Relaxed crystal structures

CeRh (Cmcm), relaxed in PBE:
{"group": "Cmcm", "cell": {"a": 3.853, "b": 11.36, "c": 4.013}, "sites": [["Ce", "4c", 0, 0.1366, 0.25], ["Rh", "4c", 0, 0.4029, 0.25]]}

CeRh2 (Fd-3m), relaxed in PBE:
{"group": "Fd-3m", "origin": 2, "cell": {"a": 7.567}, "sites": [["Ce", "8a", 0.125, 0.125, 0.125], ["Rh", "16d", 0.5, 0.5, 0.5]]}

CeRh2Si2 (I4/mmm), relaxed in PBE:
{"group": "I4/mmm", "cell": {"a": 4.091, "c": 10.125}, "sites": [["Ce", "2a", 0, 0, 0], ["Rh", "4d", 0, 0.5, 0.25], ["Si", "4e", 0, 0, 0.3778]]}

Ce4Rh3 (I-43d), relaxed in PBE:
{"group": "I-43d", "cell": {"a": 8.706}, "sites": [["Ce", "16c", 0.0563, 0.0563, 0.0563], ["Rh", "12a", 0.375, 0, 0.25]]}

BaCe2Rh6 (P-3m1), relaxed in PBE:
{"group": "P-3m1", "cell": {"a": 5.42, "c": 13.372}, "sites": [["Ba", "2d", "1/3", "2/3", 0.038], ["Ce", "2d", "1/3", "2/3", 0.2895], ["Ce", "2c", 0, 0, 0.3769], ["Rh", "1a", 0, 0, 0], ["Rh", "2d", "1/3", "2/3", 0.6601], ["Rh", "3f", 0.5, 0, 0.5], ["Rh", "6i", 0.8363, 0.1637, 0.1826]]}

Ba2Ce4Rh11 (P-3m1), relaxed in PBE:
{"group": "P-3m1", "cell": {"a": 5.373, "c": 13.791}, "sites": [["Ba", "2d", "1/3", "2/3", 0.0502], ["Ce", "2d", "1/3", "2/3", 0.2971], ["Ce", "2c", 0, 0, 0.3848], ["Rh", "2d", "1/3", "2/3", 0.658], ["Rh", "3f", 0.5, 0, 0.5], ["Rh", "6i", 0.8361, 0.1639, 0.1903]]}

Ba2Ce4Rh11 (R-3m), no spin, relaxed in PBE:
{"group": "R-3m", "cell": {"a": 5.366, "c": 42.29}, "sites": [["Ba", "6c", 0, 0, 0.1872], ["Ce", "6c", 0, 0, 0.2674], ["Ce", "6c", 0, 0, 0.0378], ["Rh", "6c", 0, 0, 0.3849], ["Rh", "9e", 0.5, 0, 0], ["Rh", "18h", 0.1641, 0.8359, 0.1011]]}

Sr2Ce4Rh11 (P-3m1), relaxed in PBE:
{"group": "P-3m1", "cell": {"a": 5.372, "c": 13.387}, "sites": [["Sr", "2d", "1/3", "2/3", 0.044], ["Ce", "2d", "1/3", "2/3", 0.2947], ["Ce", "2c", 0, 0, 0.382], ["Rh", "2d", "1/3", "2/3", 0.6638], ["Rh", "3f", 0.5, 0, 0.5], ["Rh", "6i", 0.8365, 0.1635, 0.1805]]}

CeRh3B2 (P6/mmm), relaxed in PBE:
{"group": "P6/mmm", "cell": {"a": 5.484, "c": 3.099}, "sites": [["Ce", "1a", 0, 0, 0], ["B", "2c", "1/3", "2/3", 0], ["Rh", "3g", 0.5, 0, 0.5]]}

BaCe2Rh6 (R-3m), relaxed in PBE:
{"group": "R-3m", "cell": {"a": 5.403, "c": 40.509}, "sites": [["Ba", "6c", 0, 0, 0.3192], ["Ce", "6c", 0, 0, 0.2365], ["Ce", "6c", 0, 0, 0.4613], ["Rh", "3a", 0, 0, 0], ["Rh", "6c", 0, 0, 0.1131], ["Rh", "9d", 0.5, 0, 0.5], ["Rh", "18h", 0.1672, 0.8328, 0.0609]]}

BaCe4Rh5 (Cmcm), relaxed in PBE:
{"group": "Cmcm", "cell": {"a": 3.948, "b": 52.74, "c": 4.606}, "sites": [["Ce", "4c", 0, 0.0264, 0.25], ["Rh", "4c", 0.5, 0.018, 0.75], ["Ce", "4c", 0.5, 0.0666, 0.75], ["Rh", "4c", 0, 0.0745, 0.25], ["Rh", "4c", 0, 0.1099, 0.75], ["Ce", "4c", 0.5, 0.1194, 0.25], ["Ce", "4c", 0, 0.1596, 0.75], ["Rh", "4c", 0.5, 0.1648, 0.25], ["Rh", "4c", 0.5, 0.1948, 0.75], ["Ba", "4c", 0, 0.2198, 0.25]]}

BaCe4Rh5 (P21/m), no spin, relaxed in PBE:
{"group": "P2_1/m", "cell": {"a": 3.98, "b": 4.621, "c": 26.16, "beta": 93.38}, "sites": [["Ba", "2e", 0.2269, 0.25, 0.4407], ["Ce", "2e", 0.0214, 0.25, 0.0531], ["Ce", "2e", 0.4479, 0.25, 0.8669], ["Ce", "2e", 0.5923, 0.25, 0.2392], ["Ce", "2e", 0.883, 0.25, 0.6807], ["Rh", "2e", 0.0575, 0.25, 0.1492], ["Rh", "2e", 0.2689, 0.25, 0.6093], ["Rh", "2e", 0.4852, 0.25, 0.9639], ["Rh", "2e", 0.6297, 0.25, 0.3304], ["Rh", "2e", 0.9086, 0.25, 0.7796]]}

SrCe4Rh5 (Cmcm), relaxed in PBE:
{"group": "Cmcm", "cell": {"a": 3.907, "b": 50.928, "c": 4.625}, "sites": [["Ce", "4c", 0, 0.0273, 0.25], ["Rh", "4c", 0.5, 0.0188, 0.75], ["Ce", "4c", 0.5, 0.0693, 0.75], ["Rh", "4c", 0, 0.0774, 0.25], ["Rh", "4c", 0, 0.1143, 0.75], ["Ce", "4c", 0.5, 0.124, 0.25], ["Ce", "4c", 0, 0.1661, 0.75], ["Rh", "4c", 0.5, 0.1713, 0.25], ["Rh", "4c", 0.5, 0.2031, 0.75], ["Sr", "4c", 0, 0.2249, 0.25]]}
